Relaxed surfaces of TaLi2CuSe4 (P-42m)

Miller indices refer to the conventional cell with roughly a = 6.3 Å, c = 5.7 Å. A slab's termination, or an adsorbate's site, needn't be the most stable one. Unless it was free, the lattice is the bulk crystal's, which may come from another functional.

A (100) slab (6 Cu, 12 Li, 24 Se and 6 Ta atoms), relaxed in r2SCAN:
48
Lattice="8.4306 0 0 0.8867 8.3839 0 0 0 33.701" pbc="T T F"
Li 0 0 7.721
Se 6.664 4.061 9.144
Se 2.653 4.323 9.144
Se 6.477 0.049 9.245
Se 2.84 8.334 9.245
Ta 4.659 4.192 10.465
Cu 6.569 2.12 10.6
Li 2.255 2.233 10.607
Li 7.063 6.15 10.607
Cu 2.749 6.264 10.6
Ta 0 0 10.681
Se 4.506 2.244 11.905
Se 4.811 6.14 11.905
Se 8.513 1.968 12.063
Se 0.804 6.416 12.063
Li 4.659 4.192 13.636
Li 0 0 13.793
Se 6.627 4.066 15.411
Se 2.69 4.318 15.411
Se 6.469 0.057 15.491
Se 2.849 8.327 15.491
Ta 4.659 4.192 16.803
Ta 0 0 16.898
Cu 6.534 2.086 16.851
Li 2.272 2.159 16.851
Li 7.045 6.224 16.851
Cu 2.784 6.298 16.851
Se 4.509 2.235 18.21
Se 4.809 6.149 18.21
Se 8.513 1.971 18.29
Se 0.805 6.413 18.29
Li 4.659 4.192 19.908
Li 0 0 20.065
Se 6.625 4.067 21.638
Se 2.693 4.317 21.638
Se 6.477 0.053 21.796
Se 2.84 8.33 21.796
Ta 4.659 4.192 23.02
Cu 6.571 2.117 23.101
Li 2.201 2.185 23.094
Li 7.117 6.199 23.094
Cu 2.746 6.266 23.101
Ta 0 0 23.236
Se 4.502 2.244 24.456
Se 4.815 6.14 24.456
Se 8.511 2.008 24.557
Se 0.806 6.376 24.557
Li 4.659 4.192 25.98

A (100) slab (3 Cu, 6 Li, 12 Se and 3 Ta atoms), relaxed in r2SCAN with the first 11 atoms held:
24
Lattice="5.6392 0 0 0 6.267 0 0 0 31.9677" pbc="T T F"
Li 0 0 11.984
Se 1.382 1.4 13.717
Se 4.257 4.867 13.717
Ta 0 0 15.117
Cu 2.82 0 15.117
Li 0 3.134 15.117
Se 4.257 1.4 16.517
Se 1.382 4.867 16.517
Li 0 0 18.251
Se 1.382 1.4 19.984
Se 4.257 4.867 19.984
Se 1.408 1.4 7.578
Se 4.231 4.867 7.578
Ta 0 0 8.909
Cu 2.82 0 8.935
Li 0 3.134 8.919
Se 4.262 1.415 10.325
Se 1.377 4.852 10.325
Ta 0 0 21.366
Cu 2.82 0 21.386
Li 0 3.134 21.376
Se 4.256 1.406 22.828
Se 1.383 4.861 22.828
Li 0 0 24.293

A (110) slab (6 Cu, 12 Li, 24 Se and 6 Ta atoms), relaxed in r2SCAN:
48
Lattice="8.8629 0 0 0 11.2783 0 0 0 28.1943" pbc="T T F"
Se 4.813 4.287 7.689
Se 4.05 9.926 7.689
Li 2.392 4.136 8.488
Li 6.471 9.775 8.488
Ta 4.161 0.105 9.586
Se 6.352 1.123 9.604
Ta 4.702 5.744 9.586
Se 2.511 6.763 9.604
Se 2.424 1.794 9.654
Cu 4.672 2.905 9.69
Se 6.439 7.433 9.654
Cu 4.191 8.544 9.69
Se 4.841 4.416 11.612
Se 4.021 10.055 11.612
Li 1.963 0.35 11.801
Li 6.9 5.989 11.801
Li 6.307 0.113 11.984
Li 2.556 5.752 11.984
Se 0.188 4.487 12.12
Se 8.675 10.127 12.12
Ta 8.707 0.231 14.097
Se 1.875 1.54 14.097
Se 6.778 1.682 14.097
Cu 8.838 3.051 14.097
Ta 0.156 5.871 14.097
Se 6.988 7.179 14.097
Se 2.085 7.321 14.097
Cu 0.025 8.69 14.097
Se 0.188 4.487 16.074
Se 8.675 10.127 16.074
Li 6.307 0.113 16.211
Li 2.556 5.752 16.211
Li 1.963 0.35 16.394
Li 6.9 5.989 16.394
Se 4.841 4.416 16.583
Se 4.021 10.055 16.583
Se 2.424 1.794 18.54
Cu 4.672 2.905 18.504
Se 6.439 7.433 18.54
Cu 4.191 8.544 18.504
Ta 4.161 0.105 18.608
Se 6.352 1.123 18.59
Ta 4.702 5.744 18.608
Se 2.511 6.763 18.59
Li 2.392 4.136 19.707
Li 6.471 9.775 19.707
Se 4.813 4.287 20.506
Se 4.05 9.926 20.506

A (201) slab (4 Cu, 8 Li, 16 Se and 4 Ta atoms), relaxed in r2SCAN with the first 15 atoms held:
32
Lattice="6.267 0 0 0 12.9025 0 0 0 27.7514" pbc="T T F"
Se 4.867 8.703 11.532
Li 0 0.363 12.084
Ta 0 6.815 12.084
Li 3.134 6.815 12.084
Se 4.867 4.926 12.637
Se 1.4 11.216 12.928
Cu 0 9.279 13.454
Se 1.4 7.343 13.98
Se 4.867 0.73 14.271
Li 0 5.293 14.823
Ta 0 11.744 14.823
Li 3.134 11.744 14.823
Se 4.867 9.855 15.376
Se 1.4 3.242 15.667
Cu 0 1.306 16.193
Se 1.476 1.175 7.494
Cu 0.164 12.387 8.33
Se 4.92 3.719 8.825
Li 3.171 1.848 9.371
Ta 0.035 1.859 9.353
Se 4.864 12.83 9.975
Se 1.412 6.251 10.254
Cu 0.031 4.312 10.746
Se 1.431 2.373 11.264
Li 6.238 7.892 16.072
Se 1.425 12.293 16.714
Se 5.127 5.805 17.149
Li 3.243 3.908 17.382
Ta 0.112 3.783 17.628
Se 4.877 1.934 18.071
Li 1.236 1.24 18.659
Se 1.67 3.806 19.416
